Relaxed surfaces of ErGa6 (P4/nbm)

Miller indices refer to the conventional cell with roughly a = 5.9 Å, c = 7.5 Å. A slab's termination, or an adsorbate's site, needn't be the most stable one. Unless it was free, the lattice is the bulk crystal's, which may come from another functional.

A (221) slab (12 Er and 72 Ga atoms), relaxed in r2SCAN with the first 32 atoms held:
84
Lattice="8.3445 0 0 4.1723 15.498 0 0 0 27.3347" pbc="T T F"
Ga 2.086 2.817 11.521
Er 6.258 13.252 11.658
Er 10.431 13.252 11.658
Ga 10.431 8.188 11.796
Ga 4.172 6.666 11.983
Ga 8.345 6.666 11.983
Ga 0.591 0.28 12.365
Ga 3.581 0.28 12.365
Ga 6.258 10.322 12.392
Ga 6.258 7.87 12.934
Ga 4.763 2.414 12.961
Ga 7.754 2.414 12.961
Ga 4.172 11.527 13.342
Ga 8.345 11.527 13.342
Ga 10.431 10.004 13.53
Er 2.086 4.941 13.667
Er 6.258 4.941 13.667
Ga 10.431 15.376 13.805
Ga 4.172 13.853 13.992
Ga 8.345 13.853 13.992
Ga 2.086 2.012 14.401
Ga 3.581 7.468 14.374
Ga 8.935 7.468 14.374
Ga 6.258 15.058 14.943
Ga 4.763 9.601 14.97
Ga 7.754 9.601 14.97
Ga 4.172 3.216 15.351
Ga 8.345 3.216 15.351
Ga 6.258 1.693 15.539
Er 6.258 12.128 15.676
Er 10.431 12.128 15.676
Ga 6.258 7.065 15.814
Ga 4.148 7.285 7.959
Ga 8.37 7.286 7.958
Er 10.43 14.385 8.077
Ga 6.26 8.745 8.251
Ga 4.911 1.555 8.499
Ga 7.603 1.555 8.502
Ga 10.431 8.867 8.588
Ga 3.466 3.604 8.838
Ga 9.056 3.598 8.843
Ga 10.431 11.374 8.911
Ga 4.276 12.678 8.933
Ga 8.241 12.677 8.937
Ga 6.258 11.142 9.051
Er 2.086 6.085 9.729
Er 6.259 6.094 9.803
Ga 2.085 0.913 9.931
Ga 4.212 14.952 9.924
Ga 8.303 14.953 9.923
Ga 4.351 8.528 10.25
Ga 8.167 8.528 10.249
Ga 6.259 3.104 10.481
Ga 3.98 10.904 10.876
Ga 8.537 10.903 10.876
Ga 6.258 0.587 11.027
Ga 4.139 4.323 11.284
Ga 8.377 4.323 11.285
Ga 4.205 5.559 16.051
Ga 8.312 5.558 16.05
Ga 10.432 9.294 16.308
Ga 3.98 14.477 16.458
Ga 8.536 14.476 16.459
Ga 2.086 6.778 16.854
Ga 3.994 1.354 17.085
Ga 8.522 1.354 17.085
Ga 6.259 8.969 17.404
Ga 4.214 10.426 17.412
Ga 8.304 10.428 17.411
Er 2.085 3.787 17.532
Er 6.258 3.797 17.606
Ga 6.259 14.238 18.283
Ga 4.275 12.703 18.398
Ga 8.241 12.702 18.401
Ga 10.431 14.006 18.424
Ga 4.878 6.278 18.497
Ga 7.633 6.284 18.492
Ga 6.258 1.015 18.747
Ga 3.433 8.327 18.835
Ga 9.086 8.327 18.832
Ga 2.085 1.137 19.084
Er 10.431 10.995 19.258
Ga 4.196 2.596 19.376
Ga 8.319 2.596 19.377

A (102) slab (8 Er and 48 Ga atoms), relaxed in r2SCAN with the first 21 atoms held:
56
Lattice="5.9005 0 0 0 13.9627 0 0 0 27.8195" pbc="T T F"
Ga 1.475 8.374 11.814
Ga 0.418 10.731 11.999
Ga 3.368 0.446 12.295
Er 1.475 5.236 12.371
Ga 3.368 10.025 12.446
Ga 0.418 13.703 12.742
Ga 1.475 2.097 12.927
Ga 4.425 5.881 13.391
Ga 5.483 8.238 13.576
Er 4.425 2.742 13.947
Ga 2.532 11.915 13.872
Ga 2.532 7.531 14.023
Ga 5.483 11.209 14.319
Ga 4.425 13.566 14.504
Ga 1.475 3.388 14.968
Ga 0.418 5.744 15.153
Ga 3.368 9.422 15.449
Er 1.475 0.249 15.524
Ga 3.368 5.038 15.6
Ga 0.418 8.716 15.895
Ga 1.475 11.072 16.081
Ga 4.052 9.645 7.856
Er 4.421 12.596 7.952
Ga 5.69 7.954 8.244
Ga 1.498 13.157 8.196
Ga 5.763 1.214 8.675
Ga 0.894 3.494 8.735
Ga 5.4 5.516 8.991
Ga 3.204 1.043 9.14
Ga 2.856 5.087 9.227
Er 1.462 10.288 9.259
Ga 1.714 7.289 9.568
Ga 4.471 10.673 10.152
Ga 0.044 12.941 10.437
Ga 2.814 12.643 10.612
Ga 2.687 2.846 10.788
Er 4.343 7.687 10.92
Ga 5.536 2.211 11.111
Ga 4.537 4.602 11.301
Ga 4.54 0.858 16.601
Ga 5.524 3.282 16.754
Er 4.405 11.754 16.936
Ga 2.767 2.672 17.07
Ga 2.747 6.811 17.302
Ga 5.879 6.55 17.513
Ga 4.368 8.747 17.844
Ga 1.795 12.161 18.347
Er 1.395 9.163 18.637
Ga 2.894 0.443 18.714
Ga 3.186 4.555 18.78
Ga 5.472 0.016 18.893
Ga 0.9 2.134 18.955
Ga 5.758 4.444 19.151
Ga 1.519 6.394 19.731
Ga 5.724 11.545 19.693
Ga 3.675 10.281 19.936
